Relaxed crystal structures

K2TeO4 (I4/mmm), relaxed in r2SCAN:
{"group": "I4/mmm", "cell": {"a": 3.959, "c": 13.291}, "sites": [["K", "4e", 0, 0, 0.3422], ["Te", "2a", 0, 0, 0], ["O", "4c", 0, 0.5, 0], ["O", "4e", 0, 0, 0.1396]]}

K2WO4 (I4/mmm), relaxed in r2SCAN:
{"group": "I4/mmm", "cell": {"a": 3.907, "c": 13.541}, "sites": [["K", "4e", 0, 0, 0.3413], ["W", "2a", 0, 0, 0], ["O", "4c", 0, 0.5, 0], ["O", "4e", 0, 0, 0.1377]]}

K2TeO4 (Cmce), relaxed in r2SCAN:
{"group": "Cmce", "cell": {"a": 13.444, "b": 5.558, "c": 5.558}, "sites": [["K", "8d", 0.3395, 0, 0], ["Te", "4a", 0, 0, 0], ["O", "8f", 0, 0.2832, 0.2168], ["O", "8d", 0.1383, 0, 0]]}
